Relaxed structures: P42/mnm MoO2(100) on I4/mmm NbGa3(112)

2 cells of MoO2(100) on 1 of NbGa3(112), with [010] along [11-1]; the film is strained by +3.8% and −1.2% in the plane and −2.4% along its normal. The learned potential PET-MAD placed the film on the substrate, for up to three pairs of terminations. DFT then relaxed up to 6 Å on each side of the interface, with the rest of the substrate held and the rest of the film rigid, and the same atoms of each slab alone.

The interface (18 Ga, 10 Mo, 6 Nb and 20 O atoms), relaxed in r2SCAN+rVV10:
54
Lattice="5.1008 0 0 0 5.3442 0 0 0 40.32" pbc="T T F"
Ga 3.213 5.339 7.087
Ga 0.658 1.387 7.441
Ga 0.656 3.962 7.447
Nb 3.236 2.669 7.61
Ga 2.072 1.311 9.723
Ga 2.073 4.025 9.725
Nb 4.6 5.342 9.746
Ga 4.693 2.669 9.759
Ga 0.901 0 12.035
Ga 3.452 1.336 12.035
Nb 0.901 2.672 12.035
Ga 3.452 4.008 12.035
Nb 2.289 0 14.299
Ga 4.835 1.335 14.314
Ga 2.28 2.673 14.348
Ga 4.835 4.009 14.315
Ga 3.604 0 16.622
Ga 1.099 1.341 16.609
Nb 3.68 2.673 16.615
Ga 1.102 4.004 16.613
Nb 5.044 0.006 18.859
Ga 2.478 1.315 18.864
Ga 2.486 4.041 18.876
Ga 5.096 2.677 19.173
O 4.916 0.028 20.989
O 4.754 2.658 21.109
Mo 5.048 1.328 22.515
Mo 5.084 4.039 22.461
O 1.191 0.004 23.292
O 1.143 2.692 23.33
O 3.634 4.02 23.597
O 3.573 1.341 23.675
Mo 2.563 2.794 24.813
Mo 2.567 5.233 24.823
O 1.502 1.339 25.794
O 1.412 4.016 25.867
O 4.011 2.692 26.093
O 4.008 5.335 26.098
Mo 5.095 1.342 27.178
Mo 5.095 4.014 27.178
O 1.065 0.005 28.296
O 1.065 2.678 28.296
O 3.62 1.338 28.513
O 3.62 4.01 28.513
Mo 2.526 0.002 29.533
Mo 2.526 2.674 29.533
O 1.486 1.339 30.743
O 1.486 4.011 30.743
O 3.954 0.005 31.011
O 3.954 2.677 31.011
Mo 0.023 1.339 31.885
Mo 0.023 4.011 31.885
O 0.147 0.004 33.244
O 0.147 2.676 33.244

The strained slab of P42/mnm MoO2(100) alone (10 Mo and 20 O atoms), relaxed in r2SCAN+rVV10:
30
Lattice="5.1008 0 0 0 5.3442 0 0 0 25.6" pbc="T T F"
O 0.014 0 6.781
O 0.024 2.614 6.775
Mo 0.232 3.979 8.104
Mo 0.192 1.308 8.179
O 1.439 2.653 8.931
O 1.439 5.307 8.926
O 3.9 3.979 9.25
O 3.813 1.309 9.333
Mo 2.804 2.765 10.461
Mo 2.805 5.195 10.459
O 1.738 1.307 11.431
O 1.654 3.981 11.512
O 4.246 2.66 11.733
O 4.245 5.301 11.732
Mo 0.23 1.309 12.819
Mo 0.23 3.981 12.819
O 1.301 2.645 13.937
O 1.301 5.317 13.937
O 3.857 1.305 14.154
O 3.857 3.977 14.154
Mo 2.761 2.641 15.174
Mo 2.761 5.313 15.174
O 1.722 1.306 16.384
O 1.722 3.978 16.384
O 4.19 2.644 16.652
O 4.19 5.316 16.652
Mo 0.259 1.306 17.526
Mo 0.259 3.978 17.526
O 0.383 2.643 18.885
O 0.383 5.315 18.885
